Relaxed structures: K3VO8

In K3VO8, a fraction x of the K atoms was replaced by Na. Every composition used one cell of 12 atoms with 3 of these sites, and the atoms and the lattice relaxed.

K3VO8 (I-42m), relaxed in r2SCAN+D3(BJ) (our DFT code):
{"group": "I-42m", "cell": {"a": 6.665, "c": 7.514}, "sites": [["K", "2a", 0, 0, 0], ["K", "4d", 0, 0.5, 0.25], ["O", "8i", 0.1354, 0.1354, 0.3145], ["O", "8i", 0.2054, 0.2054, 0.4868], ["V", "2b", 0, 0, 0.5]]}

K3VO8 (I-42m), relaxed in LDA+U (SIESTA):
{"group": "I-42m", "cell": {"a": 6.544, "c": 7.252}, "sites": [["K", "2a", 0, 0, 0], ["K", "4d", 0, 0.5, 0.25], ["O", "8i", 0.1379, 0.1379, 0.3081], ["O", "8i", 0.2089, 0.2089, 0.486], ["V", "2b", 0, 0, 0.5]]}

K2NaVO8 (I-42m), relaxed in PBEsol (our DFT code):
{"group": "I-42m", "cell": {"a": 6.582, "c": 7.301}, "sites": [["K", "4d", 0, 0.5, 0.25], ["Na", "2a", 0, 0, 0], ["O", "8i", 0.1335, 0.1335, 0.3064], ["O", "8i", 0.2089, 0.2089, 0.48], ["V", "2b", 0, 0, 0.5]]}

K2NaVO8 (I-42m), relaxed in r2SCAN+D3(BJ) (our DFT code):
{"group": "I-42m", "cell": {"a": 6.569, "c": 7.155}, "sites": [["K", "4d", 0, 0.5, 0.25], ["Na", "2a", 0, 0, 0], ["O", "8i", 0.1326, 0.1326, 0.3027], ["O", "8i", 0.2101, 0.2101, 0.4797], ["V", "2b", 0, 0, 0.5]]}

K2NaVO8 (I-42m), relaxed in LDA+U (SIESTA):
{"group": "I-42m", "cell": {"a": 6.449, "c": 6.983}, "sites": [["K", "4d", 0, 0.5, 0.25], ["Na", "2a", 0, 0, 0], ["O", "8i", 0.1351, 0.1351, 0.2981], ["O", "8i", 0.2135, 0.2135, 0.4789], ["V", "2b", 0, 0, 0.5]]}

KNa2VO8 (I-42m), relaxed in PBEsol (our DFT code):
{"group": "I-42m", "cell": {"a": 6.315, "c": 7.646}, "sites": [["K", "2a", 0, 0, 0], ["Na", "4d", 0, 0.5, 0.25], ["O", "8i", 0.1524, 0.1524, 0.3202], ["O", "8i", 0.2119, 0.2119, 0.4959], ["V", "2b", 0, 0, 0.5]]}

KNa2VO8 (I-42m), relaxed in LDA+U (SIESTA):
{"group": "I-42m", "cell": {"a": 6.219, "c": 7.298}, "sites": [["K", "2a", 0, 0, 0], ["Na", "4d", 0, 0.5, 0.25], ["O", "8i", 0.1534, 0.1534, 0.3117], ["O", "8i", 0.215, 0.215, 0.4957], ["V", "2b", 0, 0, 0.5]]}

Na3VO8 (I-42m), unstable to distortion according to a learned potential, relaxed in PBEsol (our DFT code):
{"group": "I-42m", "cell": {"a": 6.045, "c": 7.645}, "sites": [["Na", "2a", 0, 0, 0], ["Na", "4d", 0, 0.5, 0.25], ["O", "8i", 0.1533, 0.1533, 0.318], ["O", "8i", 0.2234, 0.2234, 0.4905], ["V", "2b", 0, 0, 0.5]]}

Na3VO8 (I-42m), unstable to distortion according to a learned potential, relaxed in r2SCAN+D3(BJ) (our DFT code):
{"group": "I-42m", "cell": {"a": 6.013, "c": 7.439}, "sites": [["Na", "2a", 0, 0, 0], ["Na", "4d", 0, 0.5, 0.25], ["O", "8i", 0.1511, 0.1511, 0.3119], ["O", "8i", 0.2252, 0.2252, 0.4884], ["V", "2b", 0, 0, 0.5]]}

Na3VO8 (I-42m), unstable to distortion according to a learned potential, relaxed in LDA+U (SIESTA):
{"group": "I-42m", "cell": {"a": 5.969, "c": 7.231}, "sites": [["Na", "2a", 0, 0, 0], ["Na", "4d", 0, 0.5, 0.25], ["O", "8i", 0.1523, 0.1523, 0.3064], ["O", "8i", 0.2264, 0.2264, 0.4877], ["V", "2b", 0, 0, 0.5]]}
